Relaxed structures from a DFT study of interstitial O at the asymmetric 31° grain boundary (-5 -3 4)/(-3 2 1) in θ-CuAl2

They can include metastable forms and reference structures, such as a clean host or a free molecule. Learned potentials proposed many of the starting structures, and made any amorphous part.

The boundary with its guests taken out again (156 Al and 78 Cu atoms), relaxed in r2SCAN:
234
Lattice="9.7691 0 -0.0031 3.799 11.289 -0.0068 -3.2949 -3.6466 30.671" pbc="T T T"
Al 6.169 6.909 0.206
Al 10.506 5.022 0.253
Cu 4.942 4.651 0.371
Cu 11.715 10.306 0.386
Al 6.172 9.972 0.54
Al 10.503 8.083 0.566
Al 3.819 8.708 1.022
Al 9.254 10.607 1.015
Cu 1.253 2.71 1.166
Cu 8.044 8.387 1.184
Al 9.808 0.469 1.332
Al 5.476 2.318 1.291
Al 3.115 1.101 1.832
Al 8.575 2.963 1.778
Cu 4.369 6.39 1.931
Cu 7.353 0.724 1.966
Al 3.128 4.157 2.102
Al 8.584 6.059 2.085
Al 6.262 4.752 2.536
Al 11.663 6.681 2.546
Cu 10.459 4.433 2.746
Cu 7.452 10.105 2.778
Al 6.211 7.897 2.855
Al 11.665 9.729 2.903
Al 9.311 8.493 3.401
Al 4.982 10.4 3.371
Cu 6.76 2.44 3.504
Cu 3.769 8.142 3.5
Al 1.187 2.133 3.671
Al 5.56 0.2 3.751
Al 4.274 2.688 3.993
Al 8.658 0.863 4.184
Al 4.242 5.74 4.323
Cu 9.835 6.175 4.267
Cu 3.025 0.529 4.356
Al 8.677 3.827 4.442
Al 7.391 6.453 4.755
Cu 6.251 4.191 5.025
Al 1.81 4.553 5.088
Cu 3.222 9.926 5.109
Al 11.673 7.729 5.151
Al 7.449 9.515 5.273
Al 5.115 8.261 5.634
Cu 9.266 7.893 5.916
Al 10.528 10.164 5.877
Al 6.697 1.841 5.971
Cu 2.331 2.247 5.965
Al 1.309 -0.034 6.293
Al 4.219 3.782 6.373
Cu 5.59 5.978 6.412
Al 4.29 0.602 6.489
Al 9.336 5.489 6.637
Al 9.72 2.554 6.679
Cu 8.591 0.334 6.899
Al 3.202 6.259 6.938
Al 7.359 7.54 7.436
Al 3.279 9.193 7.429
Cu 8.679 9.717 7.556
Al 10.784 7.642 7.849
Al 6.605 4.364 7.907
Cu 5.285 2.232 8.011
Al 1.61 4.381 8.038
Cu 5.014 7.493 8.166
Al 2.712 1.939 8.459
Al 6.266 9.97 8.491
Al 7.717 1.954 8.618
Cu 8.961 4.135 8.617
Al 7.19 -0.962 8.704
Cu 4.051 4.331 8.7
Al 0.245 0.203 9.132
Al 4.775 0.201 9.355
Cu 2.746 6.246 9.438
Cu 7.663 6.095 9.463
Al 8.799 8.385 9.711
Al 3.872 8.438 9.972
Al 10.078 5.854 10.168
Cu 6.392 8.081 10.211
Al 0.343 2.783 10.313
Al 5.217 5.858 10.285
Cu 11.222 8.168 10.264
Al 5.226 2.861 10.412
Al 7.615 4.04 10.856
Al 2.667 4.118 10.851
Cu 1.444 -1.173 10.994
Cu 6.262 -1.156 11.031
Al 2.615 1.053 11.02
Al 7.506 1.045 11.114
Cu 0.19 0.729 11.735
Cu 5.046 0.732 11.817
Al 7.606 9.785 11.753
Al 2.682 9.879 11.831
Al 7.638 6.69 11.946
Al 2.742 6.731 11.965
Al 5.15 7.972 12.471
Al 9.977 7.984 12.47
Cu 3.869 2.67 12.563
Cu 8.801 2.662 12.6
Al 5.145 4.859 12.741
Al 10.033 4.878 12.674
Al 1.445 2.366 13.284
Al 6.331 2.375 13.305
Cu 2.691 4.604 13.375
Cu 7.591 4.591 13.376
Al 1.448 -0.672 13.504
Al 6.323 -0.664 13.545
Al 3.795 0.561 14.021
Al 8.703 0.563 14.011
Cu 1.499 6.548 14.154
Cu 6.395 6.536 14.17
Al 7.641 8.761 14.238
Al 2.752 8.765 14.252
Al 3.949 6.259 14.866
Al 8.831 6.26 14.858
Cu 5.201 8.494 14.932
Cu 10.074 8.489 14.945
Al 3.949 3.2 15.078
Al 8.843 3.194 15.087
Al 1.43 4.448 15.574
Al 6.325 4.442 15.583
Cu 5.072 -0.852 15.729
Cu 0.199 -0.847 15.717
Al 1.443 1.382 15.803
Al 6.324 1.383 15.795
Al 2.632 -1.119 16.424
Al 7.521 -1.123 16.409
Cu 3.878 1.107 16.491
Cu 8.775 1.094 16.507
Al 6.478 7.082 16.64
Al 1.57 7.079 16.65
Al 3.95 8.306 17.117
Al 8.825 8.314 17.157
Cu 7.582 3.038 17.286
Cu 2.683 3.051 17.285
Al 3.942 5.268 17.356
Al 8.828 5.276 17.377
Al 5.129 2.783 17.92
Al 0.24 2.764 17.987
Cu 1.472 4.981 18.061
Cu 6.404 4.972 18.098
Al 0.296 -0.342 18.191
Al 5.124 -0.329 18.19
Al 7.532 0.911 18.696
Al 2.636 0.953 18.715
Al 7.591 -2.237 18.83
Cu 5.228 6.911 18.844
Al 2.668 -2.142 18.908
Cu 10.083 6.914 18.926
Al 2.768 6.597 19.547
Al 7.658 6.59 19.641
Cu 4.011 8.798 19.63
Cu 8.829 8.815 19.667
Al 7.606 3.525 19.81
Al 2.658 3.602 19.805
Al 5.048 4.781 20.249
Al 9.931 4.859 20.348
Cu -0.949 -0.526 20.397
Al 5.057 1.784 20.376
Cu 3.881 -0.439 20.451
Al 0.195 1.788 20.493
Al 6.401 -0.796 20.689
Al 1.474 -0.743 20.95
Cu 7.527 1.397 21.223
Cu 2.611 1.547 21.199
Al 5.498 7.442 21.306
Al 10.028 7.44 21.529
Cu 6.222 3.311 21.961
Cu 1.312 3.507 22.044
Al 2.556 5.689 22.044
Al 3.083 8.605 21.957
Al 4.007 -2.328 22.17
Al 7.562 5.703 22.202
Cu 5.259 0.15 22.495
Al 8.663 3.261 22.623
Cu 4.988 5.411 22.65
Al -0.511 0 22.812
Al 3.669 3.278 22.754
Cu 1.594 -2.075 23.105
Al 6.994 -1.551 23.232
Al 2.914 0.102 23.225
Al 7.071 1.384 23.723
Cu 1.682 7.309 23.762
Al 0.937 2.153 24.025
Al 0.553 5.088 23.982
Cu 4.683 1.665 24.249
Al 5.983 7.04 24.172
Al 6.054 3.86 24.288
Al 8.964 7.676 24.368
Cu 1.008 -0.251 24.745
Cu 7.943 5.396 24.696
Al 3.576 5.802 24.69
Al -0.254 -2.522 24.785
Al 5.158 -0.619 25.027
Al 2.824 -1.873 25.389
Al -1.399 -0.087 25.51
Cu 7.052 -2.284 25.552
Al 8.463 3.09 25.573
Cu 4.022 3.451 25.636
Al 2.882 1.19 25.906
Al 1.596 3.815 26.219
Al 6.031 1.902 26.339
Cu 7.248 7.114 26.305
Cu 0.438 1.468 26.394
Al 1.615 6.78 26.477
Al 5.999 4.955 26.668
Al 4.713 7.443 26.911
Al 9.086 5.51 26.99
Cu 6.504 -0.5 27.161
Cu 3.513 5.202 27.157
Al 5.292 -2.758 27.29
Al 0.963 -0.851 27.26
Al -1.392 -2.086 27.758
Al 4.063 -0.254 27.806
Cu 2.821 -2.463 27.883
Cu -0.186 3.209 27.915
Al -1.39 0.962 28.116
Al 4.011 2.89 28.125
Al 1.689 1.583 28.576
Al 7.145 3.485 28.559
Cu 5.904 1.252 28.73
Cu 2.92 6.919 28.696
Al 7.158 6.542 28.829
Al 1.698 4.679 28.883
Al 0.465 7.173 29.329
Al 4.797 5.325 29.37
Cu 2.229 -0.745 29.477
Cu 9.02 4.933 29.495
Al 1.019 -2.965 29.646
Al 6.455 -1.065 29.639
Al 4.101 -2.33 30.121
Al -0.23 -0.441 30.095
Cu -1.442 -2.663 30.276
Cu 5.332 2.992 30.291
Al -0.232 2.62 30.409
Al 4.104 0.733 30.455
